Relaxed surfaces of Ti3O5 (C2/m)

Miller indices refer to the conventional cell with roughly a = 9.7 Å, b = 3.8 Å, c = 9.3 Å, beta = 91.2°. A slab's termination, or an adsorbate's site, needn't be the most stable one. Unless it was free, the lattice is the bulk crystal's, which may come from another functional.

A (110) slab (30 O and 18 Ti atoms), relaxed in PBEsol:
48
Lattice="5.1837 0 0 -0.1578 9.1928 0 0 0 24.7892" pbc="T T F"
O 1.65 3.181 7.421
O 2.552 0.593 7.661
O 3.12 6.984 7.988
Ti 3.102 2.415 8.086
O 4.156 4.085 8.236
O 4.925 1.401 8.539
Ti 3.867 8.794 8.457
Ti 4.534 5.941 8.827
O 0.317 7.769 8.845
Ti 0.586 3.379 8.975
Ti 1.356 0.371 9.247
O 1.122 5.183 9.217
Ti 1.948 6.904 9.563
O 2.253 2.283 9.719
O 3.002 8.731 10.077
O 3.669 6.017 10.374
O 0.059 3.126 10.857
O 0.85 0.48 11.154
O 1.486 6.922 11.51
Ti 1.737 2.354 11.641
O 2.529 4.054 11.948
Ti 2.373 8.751 11.95
O 3.373 1.39 12.23
Ti 3.118 5.856 12.296
Ti 4.245 3.288 12.493
O 3.99 7.754 12.559
Ti 4.99 0.393 12.84
O 4.834 5.09 12.842
Ti 0.442 6.79 13.148
O 0.693 2.222 13.279
O 1.329 8.664 13.635
O 2.12 6.018 13.932
O 3.694 3.127 14.415
O 4.361 0.413 14.713
O -0.074 6.861 15.07
Ti 0.232 2.24 15.227
Ti 0.824 8.773 15.543
O 1.057 3.961 15.572
Ti 1.594 5.765 15.814
O 1.863 1.375 15.944
Ti 2.83 3.203 15.962
O 2.438 7.743 16.25
Ti 3.496 0.35 16.333
O 3.207 5.059 16.554
Ti 4.261 6.729 16.703
O 4.243 2.16 16.801
O 4.811 8.551 17.128
O 0.529 5.963 17.368

A (001) slab (20 O and 12 Ti atoms), relaxed in PBEsol:
32
Lattice="3.8414 0 0 -1.9207 4.8148 0 0 0 32.0404" pbc="T T F"
O 0 1.196 7.416
O 0 3.986 8.063
Ti 1.921 4.39 8.313
Ti 0 2.217 8.887
O 1.921 2.471 9.186
O 0 0.47 9.997
O 0 3.198 10.885
Ti 1.921 3.534 10.985
Ti 0 1.273 11.827
O 1.921 1.642 11.897
O 1.921 4.378 12.817
O 0 2.283 13.657
Ti 1.921 2.626 13.832
O 1.921 0.764 14.547
Ti 0 0.481 14.742
O 1.921 3.476 15.493
O 0 1.169 16.547
Ti 1.921 4.164 17.298
O 0 3.881 17.494
Ti 0 2.019 18.209
O 1.921 2.362 18.383
O 0 0.267 19.223
O 0 3.002 20.143
Ti 1.921 3.372 20.213
Ti 0 1.111 21.056
O 1.921 1.447 21.155
O 1.921 4.175 22.043
O 0 2.174 22.855
Ti 1.921 2.428 23.154
Ti 0 0.255 23.728
O 1.921 0.659 23.977
O 1.921 3.449 24.624

A (203) slab (50 O and 30 Ti atoms), relaxed in PBEsol:
80
Lattice="3.8414 0 0 -1.9207 17.2649 0 0 0 27.157" pbc="T T F"
O 0 2.084 7.362
O 1.921 4.224 7.505
O 0 5.904 7.643
Ti 0 3.877 7.808
Ti 1.921 6.153 8.049
O 1.921 8.103 8.179
O 0 10.279 8.391
O 1.921 12.046 8.355
Ti 1.921 9.961 8.499
Ti 0 12.365 8.777
O 0 14.295 8.822
Ti 0 1.374 9.032
O 1.921 16.507 9.014
O 1.921 0.941 9.065
Ti 0 16.212 9.132
O 0 3.276 9.546
O 1.921 5.808 9.856
Ti 1.921 7.756 10.227
O 0 8.11 10.286
O 1.921 9.866 10.479
Ti 0 10.056 10.523
O 0 12.082 10.699
Ti 0 14.053 10.8
O 1.921 14.333 11.053
O 0 16.143 11.114
O 0 1.104 11.223
Ti 1.921 16.432 11.177
Ti 0 3.082 11.506
O 0 5.079 11.746
Ti 1.921 5.429 11.739
O 1.921 3.314 11.775
O 1.921 7.33 12.143
O 0 9.993 12.499
O 1.921 12.218 12.784
Ti 0 11.884 12.851
O 0 13.952 12.906
Ti 0 0.876 13.235
Ti 1.921 14.175 13.179
O 1.921 16.16 13.248
O 1.921 1.124 13.562
O 0 2.952 13.595
Ti 1.921 3.2 13.922
O 1.921 5.18 13.909
Ti 1.921 7.165 13.978
O 0 7.389 14.251
Ti 0 9.457 14.306
O 1.921 9.122 14.374
O 0 11.348 14.658
O 1.921 14.01 15.014
O 0 0.761 15.382
Ti 1.921 15.911 15.418
O 0 16.262 15.411
Ti 1.921 0.993 15.651
O 1.921 2.971 15.934
Ti 1.921 4.908 15.98
O 0 5.198 16.043
O 1.921 7.007 16.104
Ti 0 7.287 16.357
O 0 9.259 16.458
Ti 0 11.284 16.634
O 1.921 11.474 16.678
O 0 13.231 16.871
Ti 1.921 13.584 16.93
O 1.921 15.533 17.301
O 1.921 0.799 17.611
Ti 0 5.129 18.025
Ti 1.921 2.701 18.125
O 0 3.134 18.092
O 1.921 4.833 18.143
O 0 7.046 18.335
Ti 0 8.975 18.38
Ti 1.921 11.38 18.658
O 1.921 9.295 18.802
O 0 11.062 18.766
O 1.921 13.238 18.978
Ti 1.921 15.187 19.108
Ti 1.921 0.199 19.349
O 0 15.437 19.514
O 1.921 17.117 19.652
O 1.921 1.991 19.795

A (40-3) slab (60 O and 36 Ti atoms), relaxed in PBEsol:
96
Lattice="3.8414 0 0 1.9207 23.1723 0 0 0 25.5947" pbc="T T F"
O 1.921 10.032 7.462
O 1.921 20.931 7.503
O 3.841 23.139 7.539
Ti 3.841 10.428 7.65
O 3.841 12.272 7.789
O 1.921 14.494 7.866
Ti 1.921 22.711 7.906
O 3.841 1.632 8.025
Ti 1.921 1.883 8.216
O 3.841 5.825 8.348
Ti 3.841 14.126 8.259
O 1.921 3.738 8.424
O 3.841 16.203 8.438
O 1.921 18.213 8.365
Ti 1.921 16.377 8.583
Ti 1.921 5.75 8.71
Ti 1.921 19.877 8.969
O 1.921 7.71 9.175
Ti 1.921 9.533 9.486
O 3.841 20.036 9.453
O 3.841 9.873 9.559
O 1.921 22.425 9.735
Ti 3.841 11.941 9.781
O 1.921 11.646 9.993
O 1.921 1.423 10.134
Ti 3.841 1.217 10.167
O 3.841 13.908 10.176
Ti 1.921 3.581 10.403
O 1.921 15.942 10.435
Ti 3.841 15.979 10.506
O 3.841 3.264 10.575
O 1.921 5.414 10.627
Ti 1.921 7.27 11.099
O 3.841 17.833 11.092
O 1.921 20.047 11.124
Ti 3.841 19.699 11.372
O 3.841 7.181 11.489
O 1.921 9.308 11.568
Ti 1.921 22.136 11.636
O 3.841 11.544 11.827
O 3.841 21.786 11.901
Ti 1.921 11.225 12.083
O 3.841 0.856 12.209
O 1.921 2.96 12.314
Ti 3.841 13.666 12.254
O 1.921 13.294 12.381
O 3.841 15.479 12.469
Ti 3.841 2.879 12.595
Ti 3.841 17.363 13
O 3.841 4.762 13.126
O 1.921 6.947 13.214
Ti 3.841 6.576 13.341
O 1.921 17.281 13.281
O 3.841 19.385 13.386
Ti 1.921 9.016 13.511
O 1.921 21.628 13.694
O 3.841 8.697 13.768
O 1.921 10.934 14.027
Ti 3.841 21.278 13.958
O 3.841 13.061 14.106
Ti 3.841 0.543 14.222
O 1.921 0.195 14.47
O 3.841 2.409 14.503
Ti 1.921 12.971 14.495
O 1.921 14.828 14.967
O 3.841 16.978 15.02
Ti 3.841 4.262 15.088
O 1.921 4.3 15.16
Ti 1.921 16.66 15.191
O 3.841 6.334 15.419
Ti 3.841 19.024 15.428
O 1.921 18.819 15.461
O 1.921 8.595 15.602
Ti 3.841 8.301 15.813
O 3.841 20.989 15.86
O 3.841 10.368 16.036
O 3.841 0.206 16.142
Ti 1.921 10.709 16.109
O 1.921 12.532 16.42
Ti 1.921 0.365 16.626
Ti 1.921 14.492 16.884
Ti 1.921 3.865 17.012
O 1.921 2.029 17.23
O 3.841 4.039 17.157
O 3.841 14.416 17.247
O 1.921 16.503 17.171
Ti 3.841 6.116 17.336
Ti 1.921 18.359 17.378
O 3.841 18.609 17.57
O 1.921 5.748 17.729
Ti 3.841 20.703 17.689
O 3.841 7.969 17.806
Ti 3.841 9.813 17.945
O 1.921 10.21 18.133
O 1.921 20.275 18.056
O 3.841 22.483 18.092

A (30-1) slab (70 O and 42 Ti atoms), relaxed in PBEsol:
112
Lattice="3.8414 0 0 0 29.0467 0 0 0 25.1884" pbc="T T F"
O 1.921 16.326 7.413
O 0 4.008 7.534
O 0 18.53 7.599
O 1.921 1.907 7.727
Ti 1.921 18.056 7.714
O 0 0.169 7.824
Ti 0 2.237 7.844
O 0 14.404 8.047
O 1.921 12.598 8.101
Ti 1.921 14.593 8.148
O 0 25.011 8.297
Ti 1.921 28.953 8.285
O 1.921 27.091 8.457
Ti 0 12.341 8.595
Ti 1.921 25.054 8.642
O 0 6.643 8.809
O 0 10.456 8.828
O 1.921 23.055 8.974
Ti 0 4.936 9.153
Ti 0 8.518 9.218
O 1.921 8.505 9.237
O 1.921 19.074 9.411
O 0 20.88 9.362
Ti 1.921 21.286 9.411
O 1.921 4.455 9.519
Ti 0 18.779 9.657
O 0 2.478 9.764
Ti 1.921 2.353 9.862
O 1.921 14.832 10.028
O 0 16.876 9.955
O 1.921 0.317 10.123
Ti 0 14.941 10.083
Ti 1.921 27.205 10.404
O 0 12.867 10.457
O 1.921 25.335 10.585
Ti 0 10.89 10.752
O 0 27.318 10.769
Ti 1.921 23.508 10.936
O 1.921 10.67 11.085
O 0 4.821 11.168
Ti 1.921 8.542 11.233
O 0 8.836 11.16
O 0 23.229 11.209
O 1.921 21.39 11.401
Ti 0 21.14 11.482
Ti 1.921 4.747 11.556
O 1.921 6.743 11.671
O 0 19.167 11.669
O 1.921 2.768 11.877
Ti 0 17.106 11.926
Ti 1.921 0.794 12.035
O 0 15.134 12.092
O 1.921 17.133 12.227
O 0 0.541 12.35
Ti 0 13.327 12.451
O 1.921 27.753 12.454
O 1.921 12.992 12.735
Ti 0 27.417 12.737
O 0 11.157 12.838
O 1.921 23.612 12.961
O 0 25.611 13.096
Ti 1.921 10.904 13.154
O 1.921 8.93 13.311
Ti 0 23.639 13.262
O 1.921 4.955 13.518
O 0 21.577 13.519
Ti 1.921 6.951 13.632
Ti 0 19.604 13.707
O 1.921 19.355 13.788
O 0 2.862 14.028
Ti 1.921 3.155 13.955
O 0 6.877 14.021
O 0 17.515 13.979
O 1.921 1.028 14.103
Ti 1.921 17.236 14.252
Ti 0 0.808 14.436
O 0 13.427 14.42
O 1.921 15.41 14.604
O 0 27.878 14.731
Ti 1.921 13.54 14.785
O 1.921 11.381 15.065
Ti 0 25.804 15.106
O 0 23.869 15.234
O 1.921 25.912 15.16
Ti 1.921 9.345 15.327
O 0 9.22 15.425
Ti 0 21.965 15.531
O 1.921 7.243 15.669
Ti 1.921 19.459 15.777
O 0 19.865 15.827
O 1.921 21.67 15.777
Ti 0 3.18 15.971
O 1.921 3.193 15.951
Ti 0 6.762 16.035
O 1.921 17.689 16.215
O 0 1.242 16.361
O 0 5.055 16.379
Ti 1.921 15.691 16.547
Ti 0 28.403 16.593
O 1.921 13.654 16.732
Ti 1.921 11.792 16.904
O 0 15.734 16.892
Ti 1.921 26.151 17.04
O 0 26.34 17.141
O 1.921 28.147 17.087
Ti 0 9.46 17.345
O 0 11.529 17.365
O 1.921 9.791 17.461
Ti 1.921 22.688 17.475
O 0 22.214 17.59
O 0 7.69 17.655
O 1.921 24.418 17.775

A (11-1) slab (40 O and 24 Ti atoms), relaxed in PBEsol:
64
Lattice="5.1837 0 0 -1.5811 9.8382 0 0 0 29.7284" pbc="T T F"
O -0.009 3.824 7.433
O 2.623 4.528 7.951
Ti 1.424 3.159 8.202
O 1.045 1.297 8.518
Ti 4.038 4.038 8.92
O 3.42 2.29 9.149
Ti 2.483 0.605 9.645
O 0.764 3.548 9.883
O 0.237 8.628 9.903
Ti -0.053 1.612 10.205
O 2.587 9.701 10.432
O 3.849 4.93 10.587
Ti 1.658 8.012 11.094
O 1.755 1.216 11.219
O 1.188 6.142 11.196
Ti -0.94 9.195 11.409
Ti 0.352 4.457 11.584
O 3.421 7.445 11.671
O 4.596 2.564 11.89
Ti 2.838 5.665 12.138
O 1.966 3.782 12.522
O 0.795 8.679 12.49
Ti 1.112 1.96 12.894
O 0.216 0.114 13.227
O -0.665 4.939 13.156
Ti 3.537 3.078 13.467
O 2.732 1.29 13.892
O 2.36 6.203 13.936
Ti 0.282 9.25 14.32
O 0.086 2.494 14.507
O -0.337 7.45 14.617
Ti 4.355 0.591 14.816
Ti 4.08 5.765 14.913
O 2.007 8.744 15.112
O 3.165 3.862 15.222
Ti 1.388 6.944 15.409
O 0.891 0.153 15.793
O 0.519 5.066 15.836
Ti -0.286 3.278 16.261
O 3.035 6.242 16.501
O 3.916 1.417 16.572
Ti 2.139 4.395 16.834
O 1.285 2.573 17.207
O 0.874 7.515 17.238
Ti 0.413 0.691 17.591
O 3.838 3.792 17.839
Ti 2.898 1.899 18.145
O 3.433 8.749 18.057
Ti 2.609 6.999 18.32
O 2.063 0.214 18.532
O 1.496 5.14 18.51
Ti 0.012 8.182 18.634
O 4.585 1.426 19.142
O -0.917 6.493 19.296
Ti 3.304 4.743 19.524
O 2.487 2.808 19.845
O 1.433 7.566 19.825
Ti 0.768 5.751 20.083
O -0.169 4.066 20.58
Ti 4.397 2.318 20.808
O 2.206 5.059 21.21
Ti 1.826 3.197 21.526
O 0.628 1.828 21.778
O 3.259 2.532 22.295

A (205) slab (70 O and 42 Ti atoms), relaxed in PBEsol:
112
Lattice="3.8414 0 0 -1.9207 25.928 0 0 0 26.5016" pbc="T T F"
O 0 17.111 7.185
O 1.921 19.328 7.31
O 1.921 15.351 7.548
Ti 1.921 17.438 7.597
O 1.921 10.994 7.844
Ti 0 15.195 7.756
O 0 13.256 7.86
O 0 9.276 8.24
Ti 0 11.383 8.21
O 0 4.907 8.405
Ti 1.921 9.012 8.415
O 1.921 7.137 8.481
O 1.921 3.231 8.615
Ti 1.921 5.216 8.746
O 0 1.14 8.869
Ti 0 2.984 8.998
Ti 1.921 19.807 9.004
O 1.921 21.781 8.966
O 0 23.946 9.168
O 0 20.025 9.42
Ti 0 22.121 9.376
O 1.921 17.816 9.476
O 0 15.577 9.709
Ti 1.921 15.791 9.68
Ti 0 13.457 9.833
O 0 11.51 10.146
O 1.921 13.743 10.053
O 1.921 9.312 10.371
Ti 0 9.509 10.383
O 0 7.55 10.544
Ti 0 0.736 10.604
O 1.921 5.227 10.586
Ti 1.921 7.208 10.567
O 0 2.696 10.818
O 1.921 0.484 10.854
Ti 0 24.491 10.882
O 0 22.36 11.245
O 1.921 24.703 11.192
O 1.921 20.04 11.296
Ti 1.921 17.91 11.478
Ti 0 20.32 11.517
O 0 18.238 11.623
O 1.921 16.003 11.808
O 0 13.788 11.92
O 1.921 12.047 12.158
Ti 1.921 14.04 12.154
O 0 9.823 12.332
Ti 0 11.747 12.292
Ti 1.921 5.236 12.499
O 1.921 7.186 12.519
O 0 4.903 12.612
Ti 0 2.906 12.795
O 1.921 3.191 12.949
O 0 0.92 12.951
O 0 24.556 13.072
Ti 0 22.41 13.226
Ti 1.921 24.944 13.276
O 1.921 22.798 13.429
O 1.921 18.235 13.553
O 0 20.506 13.55
Ti 0 18.52 13.707
O 0 16.523 13.89
O 1.921 14.24 13.983
Ti 1.921 16.19 14.003
Ti 0 9.679 14.209
O 0 11.603 14.17
Ti 1.921 7.386 14.348
O 1.921 9.379 14.344
O 0 7.638 14.582
O 1.921 5.423 14.694
O 0 3.188 14.879
Ti 0 1.106 14.985
Ti 1.921 3.516 15.024
O 1.921 1.386 15.206
O 0 22.651 15.31
O 1.921 24.994 15.256
O 1.921 20.942 15.647
Ti 1.921 22.863 15.62
O 0 18.73 15.684
Ti 1.921 14.218 15.935
O 1.921 16.199 15.916
Ti 0 20.69 15.898
O 0 13.876 15.958
Ti 0 11.917 16.118
O 1.921 12.114 16.131
O 1.921 7.683 16.449
O 0 9.916 16.355
Ti 0 7.969 16.669
Ti 1.921 5.635 16.822
O 0 5.849 16.793
O 1.921 3.61 17.025
O 0 1.401 17.082
Ti 1.921 25.233 17.126
O 1.921 23.408 17.334
Ti 1.921 1.619 17.497
Ti 0 18.442 17.503
O 0 25.573 17.535
O 0 20.286 17.633
Ti 1.921 16.21 17.756
O 1.921 18.195 17.887
O 1.921 14.289 18.02
Ti 1.921 12.414 18.087
O 0 16.519 18.096
Ti 0 10.043 18.291
O 0 12.15 18.262
O 0 8.17 18.641
Ti 0 6.231 18.746
O 1.921 10.432 18.657
Ti 1.921 3.988 18.904
O 1.921 6.075 18.954
O 1.921 2.098 19.192
O 0 4.315 19.317

A (20-1) slab (30 O and 18 Ti atoms), relaxed in PBEsol:
48
Lattice="3.8414 0 0 1.9207 10.2995 0 0 0 25.8534" pbc="T T F"
O 3.841 3.496 7.286
O 3.841 7.429 7.336
O 1.921 5.26 7.492
Ti 3.841 5.626 7.621
O 1.921 1.15 7.68
Ti 1.921 3.094 7.689
Ti 3.841 9.26 7.771
O 1.921 9.377 7.775
O 3.841 5.336 9.514
Ti 1.921 1.277 9.598
O 1.921 3.27 9.612
Ti 1.921 5.33 9.58
O 3.841 9.459 9.713
Ti 1.921 9.162 9.782
O 3.841 1.002 9.913
O 1.921 7.286 9.918
O 1.921 5.227 11.615
O 1.921 1.19 11.711
Ti 1.921 3.365 11.656
O 3.841 3.042 11.898
Ti 1.921 7.127 11.864
O 1.921 9.237 11.869
Ti 3.841 0.93 12.014
O 3.841 7.137 12.226
O 1.921 3.163 13.627
Ti 1.921 9.369 13.839
O 3.841 1.063 13.984
Ti 3.841 3.173 13.989
O 1.921 7.258 13.955
O 3.841 9.109 14.142
O 3.841 5.072 14.238
Ti 3.841 6.935 14.197
O 3.841 3.014 15.935
O 1.921 9.298 15.941
O 1.921 0.84 16.14
Ti 3.841 1.137 16.071
O 3.841 7.03 16.241
O 1.921 4.964 16.34
Ti 3.841 4.97 16.273
Ti 3.841 9.022 16.255
O 3.841 0.922 18.078
Ti 1.921 1.039 18.083
Ti 1.921 4.674 18.232
Ti 3.841 7.205 18.164
O 3.841 9.149 18.174
O 3.841 5.039 18.361
O 1.921 2.87 18.518
O 1.921 6.803 18.567
